Relaxed surfaces of CsBe6Si9P15 (C2/m)

Miller indices refer to the conventional cell with roughly a = 86.6 Å, b = 3.6 Å, c = 7.2 Å, beta = 92.4°. A slab's termination, or an adsorbate's site, needn't be the most stable one. Unless it was free, the lattice is the bulk crystal's, which may come from another functional.

A (712) slab (60 Be, 10 Cs, 150 P and 90 Si atoms), relaxed in r2SCAN+rVV10 with the first 110 atoms held:
310
Lattice="10.2286 0 0 -2.6931 44.2562 0 0 0 28.6983" pbc="T T F"
Cs 0.791 17.008 12.14
P -0.563 22.806 12.143
P 3.385 6.18 12.198
P 8.499 6.177 12.197
P 4.683 22.776 12.27
Si -1.83 39.881 12.321
Si 3.285 39.881 12.321
Si 7.191 12.748 12.431
Si 2.1 12.743 12.454
Si 0.762 29.38 12.455
Si 5.879 29.38 12.458
Si 4.681 2.245 12.578
Si 9.796 2.245 12.578
P -0.533 35.948 12.701
P 4.581 35.948 12.701
P 0.826 8.828 12.825
P 5.944 8.828 12.828
P 7.174 25.434 12.834
P 2.06 25.461 12.84
Si 4.646 15.26 13.039
Be -1.794 31.86 13.045
Be 3.321 31.858 13.044
P 0.728 42.588 12.963
P 5.842 42.588 12.963
Be 2.124 4.722 13.166
Be 7.239 4.72 13.166
Si 0.799 21.32 13.171
P 2.024 38.248 13.247
P 7.138 38.248 13.247
P 3.385 11.119 13.37
P 8.499 11.146 13.377
P -0.499 27.753 13.382
P 4.619 27.752 13.386
P 0.864 0.632 13.509
P 5.978 0.633 13.509
Si 0.764 34.335 13.633
Si 5.878 34.335 13.632
Si -0.434 7.2 13.753
Si 4.683 7.2 13.755
Si 3.345 23.837 13.757
Si 8.482 23.832 13.779
P 0.762 13.804 13.941
Si -0.533 40.956 13.89
Si 4.581 40.956 13.89
P 2.06 30.4 14.012
P 7.174 30.403 14.013
P 3.42 3.282 14.138
P 8.535 3.282 14.138
P 6.008 13.774 14.067
Cs 4.653 19.572 14.071
P -0.462 19.736 14.108
Be -1.794 36.814 14.221
Be 3.321 36.814 14.221
Be 2.124 9.67 14.34
Be 7.239 9.684 14.344
Be 0.799 26.32 14.358
Be 5.914 26.306 14.355
Be 2.024 43.432 14.478
Be 7.138 43.432 14.477
P 3.386 16.253 14.59
Cs 8.499 16.418 14.628
P 7.144 22.216 14.631
P -0.497 32.708 14.56
P 4.617 32.708 14.56
P 0.864 5.59 14.686
P 5.978 5.586 14.685
P 2.162 22.185 14.757
Si 0.763 39.29 14.808
Si 5.878 39.29 14.809
Si -0.421 12.153 14.941
Si 4.67 12.158 14.919
Si 3.358 28.789 14.945
Si 8.469 28.79 14.943
Si 2.16 1.654 15.066
Si 7.275 1.654 15.066
P 2.06 35.358 15.189
P 7.174 35.357 15.189
P 3.423 8.237 15.316
P 8.533 8.238 15.313
P 4.653 24.843 15.321
P -0.461 24.871 15.328
Si 2.124 14.67 15.527
Be 0.799 31.267 15.532
Be 5.914 31.269 15.533
P -1.794 41.998 15.451
P 3.321 41.998 15.451
Be 4.717 4.13 15.653
Be 9.832 4.132 15.654
Si 8.507 20.729 15.659
P -0.497 37.658 15.735
P 4.617 37.658 15.735
P 0.864 10.528 15.858
P 5.978 10.556 15.865
P 2.098 27.161 15.873
P 7.208 27.162 15.87
P 3.457 0.042 15.997
P 8.571 0.042 15.997
Si -1.758 33.745 16.12
Si 3.356 33.745 16.12
Si 2.161 6.609 16.243
Si 7.273 6.61 16.241
Si 0.824 23.246 16.245
Si 5.961 23.241 16.267
P 8.469 13.214 16.429
Si 2.06 40.365 16.378
Si 7.174 40.365 16.378
P -0.461 29.809 16.5
P 4.653 29.813 16.501
P 3.487 13.184 16.555
Cs 2.132 18.981 16.558
P 3.463 12.431 8.245
Cs 3.567 16.148 8.286
Cs 0.635 20.662 8.294
P 2.405 39.809 8.396
P 7.519 39.81 8.402
P 5.374 2.489 8.548
P 8.056 12.776 8.5
P 0.003 29.537 8.517
P 0.264 2.493 8.554
Si 9.518 7.775 8.688
Si 3.458 24.98 8.711
P 5.19 29.406 8.658
Be 2.892 5.915 8.797
Be 8.157 5.984 8.768
Si 4.982 23.238 8.849
P 6.443 14.29 8.858
P 0.004 15.336 8.943
P 1.579 31.089 8.947
Si 3.817 41.393 9.035
Si 4.322 7.575 9.063
P 4.485 21.143 9.073
P 6.626 31.001 9.052
Si -1.299 41.385 9.054
P 3.722 3.986 9.159
P 8.853 4.004 9.161
Si 7.663 25.867 9.184
Si 0.043 36.107 9.204
Si 5.158 36.113 9.202
P 8.704 16.682 9.296
Be -1.705 37.983 9.361
Be 3.406 37.985 9.359
Be 2.495 11.166 9.532
P 7.109 23.643 9.55
Be 5.984 27.568 9.504
P -0.557 34.002 9.519
P 4.541 34.009 9.512
Be 4.812 0.759 9.683
Be 9.921 0.767 9.685
P 1.026 6.611 9.708
P 6.244 6.649 9.692
Be 7.519 11.064 9.662
P 1.92 23.516 9.656
Be 0.512 27.87 9.687
Si 0.703 40.425 9.767
Si 5.809 40.426 9.767
Si 4.689 13.089 9.87
Si -1.74 29.988 9.948
Si 3.312 29.991 9.952
Si 1.988 2.853 10.092
Si 7.106 2.875 10.071
Si -0.633 13.423 10.058
P 2.041 36.553 10.143
P 7.156 36.551 10.141
P 8.611 9.306 10.212
P -0.551 26.094 10.229
P 3.442 9.305 10.279
P -1.96 43.165 10.305
P 3.158 43.163 10.303
P 4.623 26.107 10.356
Be 0.734 32.44 10.479
Be 5.8 32.464 10.495
Si 7.185 15.559 10.617
Be 4.671 5.314 10.675
Be 9.824 5.284 10.715
Si 3.178 21.97 10.724
P 0.818 11.774 10.807
P 2.128 28.31 10.941
P -0.457 38.805 10.854
P 4.656 38.803 10.853
P 3.269 1.189 11.03
P 8.375 1.204 11.028
P 5.951 11.581 10.957
P 7.283 28.341 10.986
Si -1.836 34.883 11.104
Si 3.275 34.885 11.109
Cs 7.33 20.2 11.209
Si 2.1 7.793 11.289
Si 7.285 7.849 11.294
Si 0.725 24.476 11.273
Si 5.845 24.473 11.294
P 3.379 14.318 11.4
Si 1.903 41.579 11.358
Si 7.012 41.578 11.357
P 2.021 20.293 11.619
P 4.552 31.034 11.559
P -0.54 31.051 11.562
P 0.845 3.881 11.726
P 5.951 3.911 11.702
Be -0.443 10.277 11.804
P 8.598 14.337 11.828
Be 0.789 37.357 11.761
Be 5.904 37.356 11.76
Be 4.645 10.197 11.877
P 5.835 16.805 11.863
Be 3.348 26.887 11.899
Be 8.471 26.884 11.91
P 7.119 33.279 12.047
Be -0.612 43.949 11.962
Be 4.503 43.953 11.958
P 2.008 33.28 12.053
P 0.916 2.71 16.646
P 6.034 2.711 16.651
Be 0.843 36.297 16.736
Be 5.956 36.293 16.74
Be -0.424 9.103 16.8
Be 4.681 9.106 16.788
P 7.317 19.185 16.835
Be 8.507 25.793 16.821
P 4.554 21.652 16.87
Be 3.366 25.712 16.895
Be -0.558 42.889 16.937
Be 4.555 42.89 16.938
P 2.079 32.109 16.973
P 7.201 32.079 16.996
P 3.464 4.938 17.136
P 8.6 4.956 17.139
P 0.902 15.696 17.079
P -0.455 21.672 17.298
Si -1.672 38.667 17.34
Si 3.447 38.668 17.341
Si 2.199 11.514 17.426
Si 7.307 11.516 17.404
Si 5.867 28.14 17.405
Si 0.823 28.197 17.409
Cs 5.822 15.789 17.49
Si 4.76 1.107 17.594
Si 9.878 1.104 17.59
P 5.869 7.648 17.712
P 7.201 24.409 17.742
P -0.346 34.801 17.668
P 4.777 34.785 17.671
P 0.795 7.68 17.757
P 0.688 41.441 17.844
P 5.803 41.442 17.845
P 2.105 24.215 17.891
Si -0.255 14.02 17.974
Be -1.748 30.675 18.023
Be 3.329 30.706 17.983
Si 5.967 20.43 18.081
Be 2.19 3.549 18.219
Be 7.353 3.526 18.203
P 8.529 9.883 18.343
P -0.519 26.685 18.419
P 2.191 37.081 18.394
P 7.301 37.083 18.395
P 3.474 9.895 18.47
P 4.541 26.684 18.486
Si 3.557 22.567 18.641
Si 0.936 33.136 18.606
Si 6.046 33.114 18.627
P -1.81 43.693 18.555
P 3.303 43.695 18.557
Si 9.841 5.998 18.747
Si 4.664 6.001 18.75
Si 8.463 22.901 18.829
Si -0.473 39.821 18.931
Si 4.65 39.82 18.932
Be 2.411 8.12 19.011
P 1.004 12.473 19.042
Be 5.633 24.926 19.036
P 6.908 29.341 19.006
P 1.898 29.378 18.99
Be -1.889 35.23 19.015
Be 3.232 35.223 19.014
P 6.043 12.346 19.149
P 3.48 1.988 19.179
P 8.611 1.981 19.186
Be 7.169 8.422 19.194
Be 0.428 24.823 19.166
Be 1.936 42.263 19.338
Be 7.053 42.261 19.339
P 4.448 19.308 19.403
Si 5.489 10.123 19.514
P -0.798 32.004 19.539
P 4.3 31.985 19.537
Si 0.187 44.139 19.494
Si 5.301 44.133 19.496
P 6.526 4.988 19.646
P 8.667 14.847 19.626
Si -1.398 28.414 19.636
Si 1.53 38.86 19.644
Si 6.642 38.853 19.663
P 1.344 4.9 19.752
Si 8.17 12.752 19.849
P 2.92 20.654 19.756
P 6.709 21.699 19.84
Be 4.995 30.005 19.931
Be 0.032 30.075 19.901
P 7.962 6.584 20.041
Si -0.535 11.009 19.987
Si 3.634 28.215 20.011
P 2.659 33.496 20.144
P 2.92 6.452 20.181
P 5.096 23.214 20.199
P 7.778 33.501 20.15
P -2.175 40.437 20.302
P 2.94 40.435 20.296
Cs 2.288 15.328 20.405
Cs -0.643 19.842 20.412
P -0.54 23.559 20.453

A (712) slab (60 Be, 10 Cs, 150 P and 90 Si atoms), relaxed in r2SCAN+rVV10 with the first 110 atoms held:
310
Lattice="10.2286 0 0 -2.6931 44.2562 0 0 0 28.6983" pbc="T T F"
Cs 0.791 17.008 12.14
P -0.563 22.806 12.143
P 3.385 6.18 12.198
P 8.499 6.177 12.197
P 4.683 22.776 12.27
Si -1.83 39.881 12.321
Si 3.285 39.881 12.321
Si 7.191 12.748 12.431
Si 2.1 12.743 12.454
Si 0.762 29.38 12.455
Si 5.879 29.38 12.458
Si 4.681 2.245 12.578
Si 9.796 2.245 12.578
P -0.533 35.948 12.701
P 4.581 35.948 12.701
P 0.826 8.828 12.825
P 5.944 8.828 12.828
P 7.174 25.434 12.834
P 2.06 25.461 12.84
Si 4.646 15.26 13.039
Be -1.794 31.86 13.045
Be 3.321 31.858 13.044
P 0.728 42.588 12.963
P 5.842 42.588 12.963
Be 2.124 4.722 13.166
Be 7.239 4.72 13.166
Si 0.799 21.32 13.171
P 2.024 38.248 13.247
P 7.138 38.248 13.247
P 3.385 11.119 13.37
P 8.499 11.146 13.377
P -0.499 27.753 13.382
P 4.619 27.752 13.386
P 0.864 0.632 13.509
P 5.978 0.633 13.509
Si 0.764 34.335 13.633
Si 5.878 34.335 13.632
Si -0.434 7.2 13.753
Si 4.683 7.2 13.755
Si 3.345 23.837 13.757
Si 8.482 23.832 13.779
P 0.762 13.804 13.941
Si -0.533 40.956 13.89
Si 4.581 40.956 13.89
P 2.06 30.4 14.012
P 7.174 30.403 14.013
P 3.42 3.282 14.138
P 8.535 3.282 14.138
P 6.008 13.774 14.067
Cs 4.653 19.572 14.071
P -0.462 19.736 14.108
Be -1.794 36.814 14.221
Be 3.321 36.814 14.221
Be 2.124 9.67 14.34
Be 7.239 9.684 14.344
Be 0.799 26.32 14.358
Be 5.914 26.306 14.355
Be 2.024 43.432 14.478
Be 7.138 43.432 14.477
P 3.386 16.253 14.59
Cs 8.499 16.418 14.628
P 7.144 22.216 14.631
P -0.497 32.708 14.56
P 4.617 32.708 14.56
P 0.864 5.59 14.686
P 5.978 5.586 14.685
P 2.162 22.185 14.757
Si 0.763 39.29 14.808
Si 5.878 39.29 14.809
Si -0.421 12.153 14.941
Si 4.67 12.158 14.919
Si 3.358 28.789 14.945
Si 8.469 28.79 14.943
Si 2.16 1.654 15.066
Si 7.275 1.654 15.066
P 2.06 35.358 15.189
P 7.174 35.357 15.189
P 3.423 8.237 15.316
P 8.533 8.238 15.313
P 4.653 24.843 15.321
P -0.461 24.871 15.328
Si 2.124 14.67 15.527
Be 0.799 31.267 15.532
Be 5.914 31.269 15.533
P -1.794 41.998 15.451
P 3.321 41.998 15.451
Be 4.717 4.13 15.653
Be 9.832 4.132 15.654
Si 8.507 20.729 15.659
P -0.497 37.658 15.735
P 4.617 37.658 15.735
P 0.864 10.528 15.858
P 5.978 10.556 15.865
P 2.098 27.161 15.873
P 7.208 27.162 15.87
P 3.457 0.042 15.997
P 8.571 0.042 15.997
Si -1.758 33.745 16.12
Si 3.356 33.745 16.12
Si 2.161 6.609 16.243
Si 7.273 6.61 16.241
Si 0.824 23.246 16.245
Si 5.961 23.241 16.267
P 8.469 13.214 16.429
Si 2.06 40.365 16.378
Si 7.174 40.365 16.378
P -0.461 29.809 16.5
P 4.653 29.813 16.501
P 3.487 13.184 16.555
Cs 2.132 18.981 16.558
P 3.459 12.425 8.258
Cs 3.601 16.221 8.349
Cs 0.534 20.665 8.348
P 2.423 39.819 8.354
P 8.053 12.772 8.498
P 0.005 29.535 8.515
P 7.496 39.813 8.466
P 0.269 2.484 8.554
P 5.379 2.465 8.56
Si 9.505 7.739 8.741
Si 3.461 24.971 8.711
P 5.196 29.403 8.669
Si 3.864 41.56 8.723
Be 2.905 5.899 8.797
Be 8.142 5.959 8.768
Si 4.985 23.229 8.85
P 6.438 14.291 8.861
P 1.579 31.09 8.943
P 0.038 15.373 8.976
Si 4.321 7.572 9.06
P 4.486 21.136 9.075
P 6.623 30.997 9.065
P 3.729 3.973 9.16
P 8.853 3.991 9.16
Si 7.668 25.86 9.186
Si 0.046 36.095 9.216
Si 5.161 36.115 9.185
Si -1.317 41.314 9.172
P 8.727 16.721 9.329
Be -1.706 37.978 9.377
Be 3.357 38.041 9.369
Be 2.487 11.161 9.543
Be 5.99 27.558 9.503
P -0.557 33.991 9.521
P 4.54 34.006 9.512
P 7.112 23.639 9.552
Be 4.832 0.726 9.712
Be 9.914 0.757 9.684
P 1.039 6.609 9.709
P 6.241 6.644 9.695
Be 7.518 11.067 9.658
P 1.918 23.511 9.655
Be 0.513 27.869 9.687
Si 0.77 40.403 9.748
Si 5.71 40.495 9.739
Si 4.699 13.096 9.879
Si -1.735 29.983 9.948
Si -0.631 13.442 10.041
Si 3.308 29.994 9.952
Si 1.991 2.845 10.094
Si 7.107 2.862 10.074
P 7.153 36.547 10.145
P 2.043 36.553 10.14
P 8.611 9.307 10.219
P -0.548 26.093 10.229
P 3.443 9.302 10.279
P 3.18 43.142 10.29
P -1.965 43.155 10.319
P 4.623 26.103 10.354
Be 0.736 32.441 10.481
Be 5.795 32.473 10.498
Si 7.191 15.571 10.605
Be 4.671 5.308 10.676
Be 9.814 5.282 10.708
Si 3.177 21.966 10.723
P 0.813 11.784 10.806
P 4.65 38.818 10.84
P 2.129 28.309 10.941
P -0.446 38.816 10.856
P 3.27 1.184 11.034
P 8.377 1.197 11.035
P 5.952 11.576 10.958
P 7.284 28.339 10.988
Si -1.834 34.883 11.104
Si 3.279 34.887 11.108
Cs 7.326 20.19 11.22
Si 2.104 7.795 11.294
Si 7.281 7.845 11.296
Si 0.728 24.473 11.272
Si 5.846 24.471 11.294
P 3.377 14.315 11.403
Si 1.923 41.592 11.351
Si 6.98 41.556 11.353
P 2.023 20.291 11.623
P 4.552 31.033 11.559
P -0.539 31.05 11.563
P 0.845 3.884 11.722
P 5.955 3.908 11.702
Be -0.439 10.282 11.806
P 8.595 14.339 11.821
Be 0.791 37.357 11.764
Be 5.895 37.368 11.754
Be 4.644 10.197 11.878
P 5.833 16.805 11.862
Be 3.349 26.886 11.898
Be 8.472 26.882 11.911
Be 4.492 43.942 11.947
P 7.119 33.278 12.048
Be -0.611 43.946 11.97
P 2.01 33.281 12.053
P 0.914 2.709 16.646
P 6.033 2.711 16.651
Be 0.841 36.3 16.729
Be -0.426 9.104 16.8
Be 4.68 9.108 16.787
P 7.319 19.184 16.836
Be 8.508 25.793 16.821
Be 5.967 36.304 16.751
P 4.557 21.651 16.877
Be 3.362 25.707 16.892
Be -0.56 42.889 16.934
Be 4.564 42.878 16.944
P 2.078 32.106 16.977
P 7.198 32.082 16.996
P 3.463 4.939 17.136
P 8.6 4.957 17.139
P 0.9 15.698 17.075
P -0.454 21.674 17.295
Si -1.692 38.653 17.347
Si 3.479 38.69 17.346
Si 2.196 11.516 17.426
Si 7.306 11.518 17.404
Si 5.871 28.144 17.402
Si 0.82 28.195 17.404
Cs 5.826 15.799 17.479
Si 4.758 1.107 17.594
Si 9.873 1.102 17.591
P 5.868 7.651 17.711
P 7.2 24.414 17.74
P -0.346 34.806 17.665
P 4.775 34.792 17.664
P 0.795 7.681 17.757
P 0.676 41.43 17.842
P 2.11 24.205 17.893
P 5.809 41.428 17.858
Si -0.254 14.024 17.975
Be -1.748 30.681 18.022
Be 3.339 30.707 17.99
Si 5.961 20.419 18.093
Be 2.188 3.549 18.217
Be 7.357 3.516 18.201
P 8.529 9.887 18.345
P -0.52 26.687 18.419
P 2.195 37.09 18.38
P 7.279 37.104 18.408
P 3.472 9.896 18.469
P 4.541 26.683 18.479
Si 0.933 33.144 18.604
Si 6.045 33.128 18.624
P -1.812 43.693 18.558
P 3.306 43.699 18.553
Si 9.844 5.996 18.746
Si 3.555 22.547 18.658
Si 4.658 6.007 18.75
Si 8.454 22.894 18.819
Be 2.41 8.12 19.012
P 1.005 12.478 19.044
Be 5.634 24.922 19.04
P 6.911 29.345 19.003
P 1.885 29.38 18.989
Be 3.238 35.232 19.014
Be -1.908 35.264 18.986
Si -0.539 39.842 18.95
Si 4.749 39.751 18.959
P 6.04 12.351 19.146
P 3.481 1.998 19.178
P 8.612 1.984 19.186
Be 7.162 8.431 19.195
Be 0.437 24.828 19.155
Be 7.102 42.205 19.33
Be 1.937 42.268 19.321
P 4.425 19.268 19.369
Si 5.484 10.129 19.513
P -0.805 32.017 19.538
P 4.299 31.999 19.538
Si 1.548 38.931 19.527
Si 5.298 44.131 19.513
Si 0.184 44.15 19.482
P 6.529 4.993 19.633
P 8.666 14.853 19.623
Si -1.398 28.417 19.638
P 2.885 20.617 19.722
P 1.344 4.899 19.755
Si 8.167 12.76 19.849
P 6.714 21.698 19.838
Be 5.01 30.031 19.93
Be 0.019 30.091 19.901
P 7.956 6.586 20.029
Si -0.537 11.019 19.987
Si 3.647 28.251 19.958
Si 6.595 38.686 19.976
P 2.654 33.506 20.144
P 7.774 33.525 20.138
P 2.919 6.455 20.184
P 5.099 23.217 20.2
P 2.963 40.433 20.232
Cs -0.677 19.769 20.349
P -2.192 40.427 20.344
Cs 2.39 15.325 20.351
P -0.536 23.565 20.441

A (40-1) slab (24 Be, 4 Cs, 60 P and 36 Si atoms), relaxed in r2SCAN+rVV10:
124
Lattice="3.5909 0 0 1.7954 44.9098 0 0 0 30.2468" pbc="T T F"
P 3.591 7.764 8.45
P 1.795 32.665 8.385
P 3.591 40.386 8.532
Be 1.795 6.733 8.709
P 1.795 15.838 8.812
Be 3.591 33.419 9.028
Si 3.591 14.634 9.144
P 3.591 29.59 9.095
Si 3.591 3.471 9.252
Cs 3.591 23.779 9.405
Si 1.795 41.145 9.547
P 1.795 4.74 9.554
Si 1.795 30.865 9.677
P 1.795 37.599 9.781
P 1.795 0.145 9.989
Be 1.795 11.511 10.042
P 3.591 12.591 10.031
Si 3.591 19.152 10.058
P 1.795 20.49 10.2
Be 3.591 38.651 10.163
P 1.795 26.588 10.315
Si 3.591 1.422 10.371
Si 3.591 8.41 10.525
Si 3.591 27.889 10.588
P 3.591 34.521 10.832
P 1.795 9.699 11.056
Be 1.795 16.277 11.102
Si 1.795 35.866 11.13
P 1.795 42.389 11.377
P 3.591 17.405 11.465
Be 3.591 43.566 11.58
Be 1.795 5.493 11.697
P 1.795 31.643 11.822
P 3.591 6.639 11.963
Si 3.591 13.302 12.237
Be 3.591 32.783 12.161
P 3.591 39.314 12.279
Si 1.795 21.188 12.428
Si 3.591 2.451 12.528
P 1.795 14.637 12.521
P 3.591 22.474 12.753
P 3.591 28.468 12.81
Si 1.795 40.591 12.764
P 1.795 3.753 12.977
Be 1.795 10.336 13.139
Si 1.795 29.815 13.121
P 1.795 36.516 13.316
P 3.591 11.47 13.515
Si 3.591 18.212 13.569
Be 3.591 37.647 13.659
P 3.591 44.199 13.679
Cs 1.795 25.461 13.801
Si 3.591 0.62 14.023
P 1.795 19.529 13.974
Si 3.591 7.38 14.091
P 3.591 33.367 14.256
P 1.795 8.68 14.515
Be 1.795 15.287 14.62
Si 1.795 34.69 14.612
P 1.795 41.443 14.859
P 3.591 16.435 14.963
Be 1.795 4.382 15.084
Be 3.591 42.596 15.162
P 1.795 30.544 15.284
P 3.591 5.536 15.388
Si 3.591 12.288 15.634
Be 3.591 31.692 15.627
P 3.591 38.299 15.731
P 1.795 13.611 15.991
Si 3.591 1.448 16.224
Si 1.795 39.599 16.156
P 3.591 27.45 16.273
Cs 3.591 21.517 16.446
P 1.795 2.78 16.568
Be 1.795 9.331 16.588
Si 1.795 28.766 16.678
P 1.795 35.508 16.732
P 3.591 10.462 16.931
Si 3.591 17.163 17.126
Be 3.591 36.642 17.108
P 3.591 43.225 17.27
P 1.795 18.511 17.437
Si 3.591 6.387 17.483
P 1.795 24.505 17.494
P 3.591 32.342 17.726
Si 1.795 44.527 17.719
Si 3.591 25.791 17.819
P 1.795 7.664 17.968
Si 1.795 33.676 18.01
Be 1.795 14.195 18.086
P 1.795 40.34 18.284
P 3.591 15.336 18.425
Be 3.591 41.486 18.55
Be 1.795 3.412 18.667
P 1.795 29.573 18.781
P 3.591 4.589 18.87
Si 3.591 11.113 19.116
Be 3.591 30.701 19.144
P 3.591 37.279 19.191
P 1.795 12.458 19.415
Si 1.795 19.09 19.659
Si 1.795 38.569 19.721
Si 3.591 0.646 19.876
P 3.591 20.39 19.932
P 3.591 26.488 20.047
Be 1.795 8.328 20.083
Si 1.795 27.826 20.188
P 1.795 34.388 20.215
Be 3.591 35.467 20.205
P 1.795 1.924 20.258
P 3.591 9.38 20.465
Si 3.591 16.113 20.57
Si 3.591 5.834 20.7
P 3.591 42.238 20.693
Cs 1.795 23.199 20.842
Si 1.795 43.507 20.995
Si 1.795 32.344 21.103
Be 1.795 13.559 21.218
P 1.795 17.389 21.152
P 3.591 31.141 21.435
Be 3.591 40.245 21.538
P 1.795 6.592 21.715
P 1.795 39.214 21.797
P 3.591 14.314 21.862
